Relaxed structures: P63/mmc CuScO2(11-22) on I-42d CuInS2(101)

1 cell of CuScO2(11-22) on 2 of CuInS2(101), with [1-100] along [010]; the film is strained by +4.8% and −1.2% in the plane and −1.9% along its normal. The learned potential PET-MAD placed the film on the substrate, for up to three pairs of terminations. DFT then relaxed up to 6 Å on each side of the interface, with the rest of the substrate held and the rest of the film rigid, and the same atoms of each slab alone.

The interface (44 Cu, 20 In, 48 O, 40 S and 24 Sc atoms), relaxed in r2SCAN+rVV10:
176
Lattice="5.4971 0 0 0 12.3887 0 0 0 56" pbc="T T F"
S 1.465 2.058 6.761
S 4.213 8.253 6.761
Cu 5.491 0.662 7.398
Cu 2.743 6.857 7.398
Cu 0.31 3.42 8.049
Cu 3.058 9.614 8.049
S 1.242 5.568 8.228
S 3.99 11.762 8.228
In 2.645 1.441 8.809
In 5.393 7.635 8.809
S 4.224 3.237 9.593
S 1.476 9.432 9.593
In 2.75 5.154 10.177
In 0.001 11.348 10.177
S 1.394 0.859 10.916
S 4.143 7.053 10.916
Cu 0.013 2.629 11.399
Cu 2.761 8.823 11.399
S 1.215 4.486 12.011
S 3.963 10.68 12.011
Cu 2.748 0.145 12.627
Cu 0 6.339 12.627
S 4.123 1.927 13.1
S 1.374 8.122 13.1
In 2.748 3.852 13.858
In 0 10.046 13.858
S 4.282 5.705 14.474
S 1.534 11.899 14.474
In 0 1.364 15.09
In 2.748 7.559 15.09
S 1.374 3.289 15.849
S 4.123 9.483 15.849
Cu 0 5.071 16.322
Cu 2.748 11.266 16.322
S 3.963 0.73 16.937
S 1.215 6.925 16.937
Cu 2.748 2.584 17.553
Cu 0 8.778 17.553
S 4.123 4.367 18.026
S 1.374 10.561 18.026
In 0 0.097 18.785
In 2.748 6.291 18.785
S 1.534 1.95 19.401
S 4.282 8.144 19.401
In 0 3.803 20.016
In 2.748 9.998 20.016
S 1.374 5.728 20.775
S 4.123 11.922 20.775
Cu 2.748 1.316 21.248
Cu 0 7.51 21.248
S 3.963 3.17 21.864
S 1.215 9.364 21.864
Cu 2.748 5.023 22.48
Cu 0 11.217 22.48
S 1.374 0.611 22.952
S 4.123 6.806 22.952
In 0 2.536 23.711
In 2.748 8.73 23.711
S 1.534 4.389 24.327
S 4.282 10.584 24.327
In 2.748 0.048 24.943
In 0 6.243 24.943
S 4.115 1.99 25.707
S 1.351 8.175 25.675
Cu 2.676 3.721 26.23
Cu 0.045 10.005 26.158
S 3.946 5.569 26.784
S 1.239 11.852 26.789
Cu 2.737 7.436 27.342
Cu 0.035 1.323 27.378
S 4.085 9.239 27.739
S 1.401 3.044 28.05
In 2.88 11.22 28.589
In 5.351 4.879 28.701
S 1.467 6.703 29.127
S 4.285 0.833 29.258
In 5.399 8.486 29.743
In 2.629 2.472 30.172
S 1.145 10.568 30.199
S 4.098 4.49 30.82
O 3.727 7.996 30.849
Cu 3.437 9.728 31.432
Sc 5.372 0.072 31.649
Sc 2.506 6.7 31.637
O 3.663 11.529 31.697
O 1.608 1.466 31.844
O 0.822 7.632 32.15
Cu 1.469 3.213 32.541
Cu 0.89 9.409 32.696
O 1.593 5.054 32.841
O 0.853 11.276 33.013
Sc 2.65 12.359 33.185
Sc 5.386 6.209 33.263
O 4.521 0.938 33.435
O 3.49 7.031 33.502
Cu 4.543 2.723 33.93
Cu 3.509 8.909 33.921
O 4.456 4.538 34.334
O 3.552 10.745 34.403
Sc 2.61 5.495 34.651
Sc 5.364 11.805 34.735
O 0.772 6.57 35.049
O 1.729 0.4 35.081
Cu 0.776 8.409 35.415
Cu 1.682 2.199 35.465
O 1.685 4.006 35.857
O 0.766 10.215 35.863
Sc 5.341 4.995 36.197
Sc 2.611 11.19 36.188
O 3.515 6.016 36.507
O 4.433 12.224 36.565
Cu 4.434 1.633 36.939
Cu 3.518 7.827 36.941
O 4.435 3.461 37.397
O 3.519 9.656 37.397
Sc 2.602 4.5 37.703
Sc 5.351 10.695 37.703
O 0.77 5.538 38.01
O 1.685 11.733 38.01
Cu 1.685 1.176 38.455
Cu 0.77 7.369 38.457
O 1.686 3.004 38.913
O 0.77 9.199 38.913
Sc 5.35 4.043 39.219
Sc 2.603 10.238 39.219
O 3.519 5.081 39.526
O 4.434 11.276 39.526
Cu 4.434 0.719 39.971
Cu 3.518 6.912 39.973
O 4.435 2.547 40.429
O 3.519 8.742 40.429
Sc 2.602 3.585 40.736
Sc 5.351 9.78 40.735
O 0.77 4.624 41.042
O 1.685 10.819 41.042
Cu 1.685 0.261 41.487
Cu 0.77 6.455 41.489
O 1.686 2.09 41.945
O 0.77 8.285 41.945
Sc 5.35 3.128 42.252
Sc 2.603 9.323 42.251
O 3.519 4.167 42.558
O 4.434 10.361 42.558
Cu 3.518 5.998 43.005
Cu 4.434 12.193 43.003
O 4.435 1.632 43.461
O 3.519 7.827 43.461
Sc 2.608 2.651 43.733
Sc 5.35 8.812 43.795
O 0.769 3.642 44.096
O 1.689 9.824 44.095
Cu 1.663 11.648 44.409
Cu 0.794 5.465 44.498
O 1.649 1.077 44.842
O 0.772 7.279 44.914
Sc 2.598 8.299 45.239
Sc 5.341 2.163 45.305
O 3.493 3.061 45.637
O 4.434 9.253 45.618
Cu 3.454 4.887 45.953
Cu 4.365 11.06 46.05
O 4.453 0.54 46.4
O 3.515 6.685 46.392
Sc 2.552 1.371 46.593
Sc 5.356 7.647 46.868
O 1.691 8.684 47.138
O 0.837 2.481 47.173
Cu 0.903 4.345 47.359
Cu 1.921 10.486 47.511
O 1.843 12.297 47.713
O 0.925 6.119 47.807
Sc 2.607 7.207 48.106
Sc 0.039 0.515 48.161
O 4.287 8.186 48.527
Cu 4.411 10.012 48.775
O 4.668 11.71 49.26

The strained slab of P63/mmc CuScO2(11-22) alone (24 Cu, 48 O and 24 Sc atoms), relaxed in r2SCAN+rVV10:
96
Lattice="5.4971 0 0 0 12.3887 0 0 0 32" pbc="T T F"
O 3.333 8.341 6.722
Cu 3.544 10.046 7.211
O 3.677 11.866 7.479
Sc 2.426 7.198 7.836
Sc 5.342 0.475 7.884
O 1.524 1.565 8.188
O 0.614 7.787 8.279
Cu 0.552 9.582 8.541
Cu 1.563 3.347 8.6
O 1.624 5.211 8.802
O 0.758 11.395 8.863
Sc 2.6 0.034 9.117
Sc 5.409 6.316 9.391
O 4.438 0.998 9.603
O 3.506 7.146 9.594
Cu 3.594 9.015 9.925
Cu 4.497 2.794 10.031
O 4.471 4.618 10.337
O 3.533 10.821 10.374
Sc 2.615 5.512 10.664
Sc 5.356 11.793 10.756
O 1.692 0.402 11.082
O 0.815 6.6 11.146
Cu 1.673 2.21 11.479
Cu 0.788 8.42 11.55
O 1.693 4.027 11.874
O 0.768 10.243 11.88
Sc 5.349 5.011 12.239
Sc 2.61 11.243 12.19
O 3.525 6.037 12.528
O 4.438 12.247 12.572
Cu 4.439 1.66 12.959
Cu 3.523 7.854 12.961
O 4.44 3.488 13.417
O 3.524 9.683 13.416
Sc 2.606 4.527 13.723
Sc 5.356 10.722 13.723
O 0.775 5.565 14.03
O 1.69 11.76 14.03
Cu 1.69 1.203 14.475
Cu 0.775 7.396 14.477
O 1.691 3.031 14.933
O 0.775 9.226 14.933
Sc 5.355 4.069 15.239
Sc 2.607 10.265 15.239
O 3.523 5.108 15.546
O 4.438 11.303 15.546
Cu 4.439 0.745 15.991
Cu 3.523 6.939 15.993
O 4.44 2.574 16.449
O 3.524 8.769 16.449
Sc 2.606 3.612 16.756
Sc 5.356 9.807 16.755
O 0.775 4.651 17.062
O 1.69 10.845 17.062
Cu 1.69 0.288 17.507
Cu 0.775 6.482 17.509
O 1.691 2.116 17.965
O 0.775 8.312 17.965
Sc 5.355 3.155 18.272
Sc 2.607 9.35 18.271
O 3.523 4.193 18.578
O 4.438 10.388 18.578
Cu 3.523 6.025 19.025
Cu 4.439 12.22 19.023
O 4.44 1.659 19.481
O 3.524 7.854 19.481
Sc 2.612 2.678 19.753
Sc 5.354 8.839 19.815
O 0.774 3.669 20.116
O 1.694 9.851 20.115
Cu 1.668 11.675 20.43
Cu 0.799 5.492 20.518
O 1.653 1.104 20.862
O 0.776 7.305 20.934
Sc 5.346 2.19 21.325
Sc 2.602 8.326 21.259
O 4.439 9.28 21.638
O 3.498 3.088 21.657
Cu 3.459 4.914 21.973
Cu 4.37 11.087 22.07
O 4.458 0.567 22.42
O 3.519 6.712 22.412
Sc 2.556 1.398 22.613
Sc 5.361 7.674 22.888
O 0.842 2.507 23.193
O 1.695 8.711 23.158
Cu 0.908 4.372 23.379
Cu 1.926 10.513 23.53
O 1.848 12.323 23.733
O 0.93 6.146 23.828
Sc 2.612 7.234 24.126
Sc 0.044 0.542 24.181
O 4.291 8.213 24.547
Cu 4.416 10.039 24.795
O 4.673 11.737 25.28

The interface (44 Cu, 20 In, 48 O, 40 S and 24 Sc atoms), relaxed in r2SCAN+rVV10:
176
Lattice="5.4971 0 0 0 12.3887 0 0 0 56" pbc="T T F"
S 1.465 2.058 7.014
S 4.213 8.253 7.014
Cu 5.491 0.662 7.651
Cu 2.743 6.857 7.651
Cu 0.31 3.42 8.302
Cu 3.058 9.614 8.302
S 1.242 5.568 8.481
S 3.99 11.762 8.481
In 2.645 1.441 9.062
In 5.393 7.635 9.062
S 4.224 3.237 9.846
S 1.476 9.432 9.846
In 2.75 5.154 10.43
In 0.001 11.348 10.43
S 1.394 0.859 11.169
S 4.143 7.053 11.169
Cu 0.013 2.629 11.652
Cu 2.761 8.823 11.652
S 1.215 4.486 12.264
S 3.963 10.68 12.264
Cu 2.748 0.145 12.88
Cu 0 6.339 12.88
S 4.123 1.927 13.353
S 1.374 8.122 13.353
In 2.748 3.852 14.111
In 0 10.046 14.111
S 4.282 5.705 14.727
S 1.534 11.899 14.727
In 0 1.364 15.343
In 2.748 7.559 15.343
S 1.374 3.289 16.102
S 4.123 9.483 16.102
Cu 0 5.071 16.575
Cu 2.748 11.266 16.575
S 3.963 0.73 17.19
S 1.215 6.925 17.19
Cu 2.748 2.584 17.806
Cu 0 8.778 17.806
S 4.123 4.367 18.279
S 1.374 10.561 18.279
In 0 0.097 19.038
In 2.748 6.291 19.038
S 1.534 1.95 19.654
S 4.282 8.144 19.654
In 0 3.803 20.269
In 2.748 9.998 20.269
S 1.374 5.728 21.028
S 4.123 11.922 21.028
Cu 2.748 1.316 21.501
Cu 0 7.51 21.501
S 3.963 3.17 22.117
S 1.215 9.364 22.117
Cu 2.748 5.023 22.733
Cu 0 11.217 22.733
S 1.374 0.611 23.205
S 4.123 6.806 23.205
In 0 2.536 23.964
In 2.748 8.73 23.964
S 1.534 4.389 24.58
S 4.282 10.584 24.58
In 2.748 0.048 25.196
In 0 6.243 25.196
S 4.089 2.001 25.951
S 1.388 8.144 25.954
Cu 0.027 9.929 26.395
Cu 2.678 3.763 26.5
S 1.201 11.814 26.975
S 3.968 5.592 27.07
Cu 0.025 1.291 27.583
Cu 2.704 7.407 27.703
S 4.112 9.195 28.037
S 1.305 3.074 28.238
In 2.83 11.193 28.73
In 5.386 5.001 29.039
S 4.382 0.621 29.449
S 1.444 6.876 29.558
In 2.805 2.483 30.126
In 5.308 8.66 30.137
S 1.334 10.605 30.588
S 3.868 4.557 30.931
Cu 2.865 9.44 31.55
O 4.058 8.001 31.732
O 2.836 1.486 31.892
Sc 2.256 6.621 32.154
Sc 4.705 0.631 32.297
O 0.564 5.832 32.659
Cu 0.215 4.043 32.933
O 0.754 12.012 33.012
O 0.103 2.2 33.213
O 1.346 8.34 33.158
Cu 1.098 10.231 33.239
Sc 1.935 1.138 33.648
Sc 5.014 7.346 33.556
O 3.177 6.384 33.94
O 3.773 0.206 34.062
Cu 3.084 4.588 34.413
Cu 3.86 10.771 34.386
O 4.003 8.956 34.715
O 2.941 2.785 34.768
Sc 2.185 7.97 35.095
Sc 4.764 1.809 35.151
O 0.34 7.004 35.455
O 1.083 0.824 35.581
Cu 0.275 5.186 35.867
Cu 1.146 11.375 35.916
O 1.227 9.534 36.241
O 0.214 3.373 36.262
Sc 2.059 2.377 36.608
Sc 4.882 8.557 36.587
O 3.053 7.542 36.934
O 3.887 1.355 36.973
Cu 3.013 5.738 37.351
Cu 3.928 11.933 37.352
O 3.012 3.91 37.809
O 3.928 10.104 37.808
Sc 4.845 2.872 38.115
Sc 2.096 9.065 38.114
O 1.179 1.833 38.422
O 0.264 8.027 38.421
Cu 1.18 0.002 38.868
Cu 0.264 6.196 38.867
O 0.263 4.367 39.325
O 1.179 10.561 39.324
Sc 2.096 3.329 39.631
Sc 4.844 9.522 39.631
O 3.928 2.29 39.938
O 3.013 8.484 39.937
Cu 3.928 0.459 40.385
Cu 3.013 6.653 40.383
O 3.012 4.824 40.841
O 3.928 11.018 40.84
Sc 4.845 3.786 41.147
Sc 2.096 9.98 41.147
O 1.179 2.748 41.454
O 0.264 8.941 41.453
Cu 1.18 0.916 41.901
Cu 0.264 7.11 41.899
O 0.263 5.282 42.357
O 1.179 11.475 42.357
Sc 2.096 4.243 42.663
Sc 4.844 10.437 42.663
O 3.928 3.205 42.97
O 3.013 9.399 42.97
Cu 3.928 1.374 43.417
Cu 3.013 7.567 43.415
O 3.012 5.739 43.873
O 3.928 11.932 43.873
Sc 4.844 4.771 44.223
Sc 2.096 10.948 44.185
O 1.178 3.719 44.495
O 0.269 9.92 44.508
Cu 1.171 1.905 44.906
Cu 0.302 8.081 44.876
O 1.188 0.08 45.331
O 0.276 6.282 45.317
Sc 4.868 11.445 45.632
Sc 2.08 5.236 45.668
O 3.931 4.287 46.041
O 3.022 10.445 46.014
Cu 2.957 8.606 46.309
Cu 3.965 2.475 46.364
O 3.961 0.652 46.792
O 2.98 6.829 46.765
Sc 2.098 12.149 47.274
Sc 4.823 5.91 47.358
O 1.164 4.785 47.543
O 0.298 11.023 47.541
Cu 1.125 2.943 47.77
Cu 0.375 9.186 47.854
O 0.467 7.439 48.231
O 1.046 1.189 48.269
Cu 3.51 9.79 48.291
Sc 4.846 0.137 48.509
Sc 2.114 6.265 48.556
O 3.176 11.533 48.922
O 3.822 5.597 48.993

The strained slab of P63/mmc CuScO2(11-22) alone (24 Cu, 48 O and 24 Sc atoms), relaxed in r2SCAN+rVV10:
96
Lattice="5.4971 0 0 0 12.3887 0 0 0 30.24" pbc="T T F"
O 3.119 1.474 6.526
O 3.772 7.924 6.596
Sc 4.827 0.804 6.973
Sc 2.089 6.949 7
Cu 3.443 9.675 7.19
O 0.411 5.881 7.264
O 0.965 12.017 7.297
Cu 0.331 4.129 7.75
Cu 1.08 10.277 7.67
O 0.276 2.289 7.97
O 1.14 8.441 7.978
Sc 2.118 1.172 8.163
Sc 4.84 7.304 8.245
O 2.974 6.424 8.724
O 3.959 0.249 8.762
Cu 2.977 4.608 9.148
Cu 3.961 10.856 9.195
O 3.016 2.795 9.468
O 3.909 9.024 9.498
Sc 4.864 1.838 9.854
Sc 2.069 8.008 9.885
O 1.172 0.8 10.201
O 0.251 7.001 10.191
Cu 0.27 5.181 10.595
Cu 1.152 11.391 10.624
O 0.269 3.369 11
O 1.175 9.558 10.987
Sc 2.101 2.33 11.296
Sc 4.841 8.538 11.328
O 3.935 1.346 11.676
O 3.009 7.543 11.669
Cu 3.014 5.733 12.073
Cu 3.93 11.928 12.075
O 3.014 3.905 12.531
O 3.929 10.098 12.531
Sc 4.847 2.867 12.838
Sc 2.097 9.06 12.837
O 1.181 1.828 13.144
O 0.266 8.022 13.144
Cu 0.266 6.191 13.589
Cu 1.181 12.386 13.591
O 0.265 4.362 14.047
O 1.181 10.556 14.047
Sc 2.098 3.324 14.354
Sc 4.846 9.517 14.353
O 3.93 2.285 14.66
O 3.015 8.479 14.66
Cu 3.93 0.454 15.107
Cu 3.014 6.648 15.105
O 3.014 4.819 15.563
O 3.929 11.013 15.563
Sc 4.847 3.781 15.87
Sc 2.097 9.975 15.869
O 1.181 2.743 16.176
O 0.266 8.936 16.176
Cu 1.181 0.911 16.623
Cu 0.266 7.105 16.621
O 0.265 5.277 17.079
O 1.181 11.47 17.079
Sc 2.098 4.238 17.386
Sc 4.846 10.432 17.385
O 3.93 3.2 17.692
O 3.015 9.394 17.692
Cu 3.93 1.369 18.139
Cu 3.014 7.562 18.137
O 3.014 5.734 18.595
O 3.929 11.927 18.595
Sc 4.846 4.766 18.945
Sc 2.098 10.943 18.907
O 1.18 3.714 19.218
O 0.27 9.915 19.23
Cu 1.172 1.899 19.629
Cu 0.304 8.076 19.598
O 0.278 6.277 20.039
O 1.19 0.075 20.053
Sc 2.081 5.231 20.39
Sc 4.87 11.44 20.355
O 3.023 10.44 20.737
O 3.933 4.282 20.764
Cu 2.959 8.601 21.031
Cu 3.967 2.47 21.087
O 3.962 0.647 21.514
O 2.981 6.824 21.488
Sc 2.1 12.144 21.997
Sc 4.825 5.905 22.081
O 1.166 4.78 22.266
O 0.3 11.018 22.263
Cu 1.127 2.938 22.492
Cu 0.377 9.181 22.576
O 1.048 1.184 22.992
O 0.469 7.433 22.954
Cu 3.512 9.784 23.014
Sc 4.848 0.132 23.231
Sc 2.115 6.26 23.278
O 3.178 11.528 23.644
O 3.823 5.592 23.715

The interface (44 Cu, 20 In, 48 O, 40 S and 24 Sc atoms), relaxed in r2SCAN+rVV10:
176
Lattice="5.4971 0 0 0 12.3887 0 0 0 56" pbc="T T F"
S 1.465 2.058 6.686
S 4.213 8.253 6.686
Cu 5.491 0.662 7.323
Cu 2.743 6.857 7.323
Cu 0.31 3.42 7.974
Cu 3.058 9.614 7.974
S 1.242 5.568 8.153
S 3.99 11.762 8.153
In 2.645 1.441 8.734
In 5.393 7.635 8.734
S 4.224 3.237 9.518
S 1.476 9.432 9.518
In 2.75 5.154 10.102
In 0.001 11.348 10.102
S 1.394 0.859 10.841
S 4.143 7.053 10.841
Cu 0.013 2.629 11.324
Cu 2.761 8.823 11.324
S 1.215 4.486 11.936
S 3.963 10.68 11.936
Cu 2.748 0.145 12.552
Cu 0 6.339 12.552
S 4.123 1.927 13.025
S 1.374 8.122 13.025
In 2.748 3.852 13.784
In 0 10.046 13.784
S 4.282 5.705 14.399
S 1.534 11.899 14.399
In 0 1.364 15.015
In 2.748 7.559 15.015
S 1.374 3.289 15.774
S 4.123 9.483 15.774
Cu 0 5.071 16.247
Cu 2.748 11.266 16.247
S 3.963 0.73 16.862
S 1.215 6.925 16.862
Cu 2.748 2.584 17.478
Cu 0 8.778 17.478
S 4.123 4.367 17.951
S 1.374 10.561 17.951
In 0 0.097 18.71
In 2.748 6.291 18.71
S 1.534 1.95 19.326
S 4.282 8.144 19.326
In 0 3.803 19.941
In 2.748 9.998 19.941
S 1.374 5.728 20.7
S 4.123 11.922 20.7
Cu 2.748 1.316 21.173
Cu 0 7.51 21.173
S 3.963 3.17 21.789
S 1.215 9.364 21.789
Cu 2.748 5.023 22.404
Cu 0 11.217 22.404
S 1.374 0.611 22.877
S 4.123 6.806 22.877
In 0 2.536 23.636
In 2.748 8.73 23.636
S 1.534 4.389 24.252
S 4.282 10.584 24.252
In 2.748 0.048 24.868
In 0 6.243 24.868
S 4.102 2.006 25.582
S 1.385 8.131 25.66
Cu 2.798 3.827 26.081
Cu 5.477 9.898 26.113
S 1.259 11.743 26.688
S 3.948 5.676 26.752
Cu 0.151 1.298 27.093
Cu 2.583 7.407 27.543
S 1.392 3.097 27.743
S 4.035 9.201 27.768
In 0.006 4.978 28.561
In 2.818 11.226 28.586
S 4.436 0.7 28.91
S 1.362 6.813 29.488
In 2.858 2.499 29.65
In 5.18 8.621 29.856
S 1.502 10.23 30.399
S 3.895 4.682 30.451
O 1.954 1.165 30.881
Sc 0.289 0.031 31.165
O 4.08 11.447 31.632
Cu 4.723 3.293 31.784
O 4.381 7.87 31.953
Cu 4.101 9.686 31.988
O 4.895 1.539 32.263
Sc 3.055 0.523 32.546
Sc 0.532 6.713 32.493
O 2.208 5.777 32.958
O 1.243 11.979 32.993
Cu 1.326 10.14 33.246
Cu 2.18 3.991 33.321
O 1.38 8.296 33.497
O 2.176 2.18 33.672
Sc 3.209 7.305 33.841
Sc 0.359 1.134 34.06
O 5.047 6.343 34.221
O 4.011 0.158 34.438
Cu 5.026 4.532 34.637
Cu 4.06 10.717 34.737
O 4.982 2.753 35.118
O 4.109 8.891 35.059
Sc 0.454 7.949 35.429
Sc 3.139 1.756 35.467
O 2.282 6.941 35.752
O 1.326 0.736 35.875
Cu 2.265 5.133 36.218
Cu 1.343 11.327 36.298
O 2.26 3.32 36.637
O 1.344 9.515 36.638
Sc 0.428 2.281 36.944
Sc 3.177 8.476 36.944
O 4.094 1.243 37.25
O 5.009 7.438 37.251
Cu 5.009 5.607 37.698
Cu 4.093 11.8 37.696
O 5.008 3.777 38.154
O 4.093 9.972 38.154
Sc 3.176 2.738 38.46
Sc 0.428 8.934 38.46
O 1.345 1.7 38.767
O 2.26 7.895 38.767
Cu 2.26 6.064 39.214
Cu 1.345 12.258 39.212
O 2.26 4.234 39.67
O 1.344 10.429 39.67
Sc 0.428 3.196 39.976
Sc 3.177 9.391 39.977
O 4.094 2.158 40.283
O 5.009 8.352 40.283
Cu 4.093 0.326 40.728
Cu 5.009 6.521 40.73
O 5.008 4.691 41.186
O 4.093 10.887 41.186
Sc 3.176 3.653 41.492
Sc 0.428 9.848 41.493
O 1.345 2.615 41.799
O 2.26 8.81 41.799
Cu 1.345 0.783 42.244
Cu 2.26 6.979 42.246
O 2.26 5.149 42.702
O 1.344 11.344 42.702
Sc 0.428 4.11 43.008
Sc 3.177 10.305 43.009
O 4.094 3.072 43.315
O 5.009 9.267 43.315
Cu 4.093 1.262 43.708
Cu 4.98 7.447 43.694
O 4.088 11.841 44.139
O 4.996 5.638 44.158
Sc 3.181 4.598 44.463
Sc 0.413 10.884 44.538
O 1.341 3.652 44.838
O 2.26 9.816 44.86
Cu 2.293 7.998 45.217
Cu 1.362 1.832 45.258
O 1.337 0.002 45.619
O 2.265 6.2 45.646
Sc 3.174 11.451 45.985
Sc 0.42 5.226 46.089
O 4.988 10.329 46.34
O 4.098 4.169 46.353
Cu 4.859 8.495 46.642
Cu 4.023 2.34 46.682
O 4.081 0.546 47.107
O 4.841 6.727 47.076
Cu 1.518 9.341 47.101
Sc 3.169 5.636 47.349
Sc 0.439 12.107 47.716
O 1.48 4.667 47.754
O 2.249 10.931 47.828
Cu 1.536 2.856 48.022
O 1.6 1.145 48.582
Sc 3.212 12.329 48.896
O 4.939 11.699 49.325

The strained slab of P63/mmc CuScO2(11-22) alone (24 Cu, 48 O and 24 Sc atoms), relaxed in r2SCAN+rVV10:
96
Lattice="5.4971 0 0 0 12.3887 0 0 0 32" pbc="T T F"
O 2.213 0.852 6.65
Sc 0.472 0.252 7.076
O 4.389 11.417 7.402
Cu 4.3 9.704 7.929
O 5.005 1.647 8.136
O 4.233 7.903 8.226
Sc 3.205 0.444 8.258
Sc 0.423 6.941 8.622
Cu 4.294 3.243 8.868
O 2.088 5.849 8.909
O 1.343 12.032 8.878
Cu 2.119 4.085 9.334
Cu 1.277 10.24 9.298
O 2.244 2.262 9.634
O 1.351 8.41 9.617
Sc 3.176 7.353 9.884
Sc 0.437 1.133 9.985
O 5.024 6.388 10.338
O 4.098 0.189 10.353
Cu 4.12 10.752 10.714
Cu 5.045 4.592 10.77
O 5.017 2.775 11.123
O 4.095 8.935 11.132
Sc 3.172 1.701 11.438
Sc 0.44 7.991 11.503
O 1.351 0.74 11.836
O 2.255 6.941 11.822
Cu 2.243 5.135 12.269
Cu 1.347 11.323 12.27
O 2.269 3.318 12.66
O 1.353 9.513 12.661
Sc 0.437 2.28 12.966
Sc 3.186 8.475 12.967
O 4.103 1.242 13.273
O 5.018 7.436 13.274
Cu 5.018 5.605 13.72
Cu 4.103 11.799 13.719
O 5.018 3.775 14.176
O 4.101 9.97 14.177
Sc 3.185 2.737 14.482
Sc 0.437 8.932 14.483
O 1.354 1.699 14.789
O 2.269 7.893 14.79
Cu 2.269 6.062 15.236
Cu 1.354 12.256 15.235
O 2.269 4.232 15.692
O 1.353 10.428 15.693
Sc 0.437 3.194 15.999
Sc 3.186 9.389 15.999
O 4.103 2.156 16.305
O 5.018 8.351 16.306
Cu 4.103 0.325 16.751
Cu 5.018 6.519 16.753
O 5.018 4.69 17.209
O 4.101 10.885 17.209
Sc 3.185 3.651 17.515
Sc 0.437 9.847 17.515
O 1.354 2.613 17.822
O 2.269 8.808 17.822
Cu 1.354 0.782 18.267
Cu 2.269 6.977 18.269
O 2.269 5.147 18.725
O 1.353 11.342 18.725
Sc 0.437 4.109 19.031
Sc 3.186 10.304 19.032
O 4.103 3.07 19.338
O 5.018 9.265 19.338
Cu 4.101 1.26 19.73
Cu 4.989 7.445 19.717
O 5.005 5.636 20.181
O 4.097 11.84 20.161
Sc 3.19 4.596 20.486
Sc 0.422 10.882 20.561
O 1.35 3.651 20.861
O 2.269 9.815 20.883
Cu 2.302 7.996 21.24
Cu 1.371 1.83 21.28
O 1.346 0 21.642
O 2.274 6.198 21.669
Sc 3.183 11.449 22.007
Sc 0.429 5.225 22.112
O 4.107 4.168 22.376
O 4.997 10.327 22.363
Cu 4.032 2.338 22.705
Cu 4.868 8.493 22.664
O 4.09 0.544 23.13
O 4.85 6.725 23.099
Cu 1.527 9.34 23.123
Sc 3.179 5.635 23.372
Sc 0.447 12.105 23.739
O 1.489 4.666 23.776
O 2.258 10.93 23.851
Cu 1.545 2.854 24.045
O 1.609 1.143 24.605
Sc 3.221 12.328 24.919
O 4.948 11.697 25.347
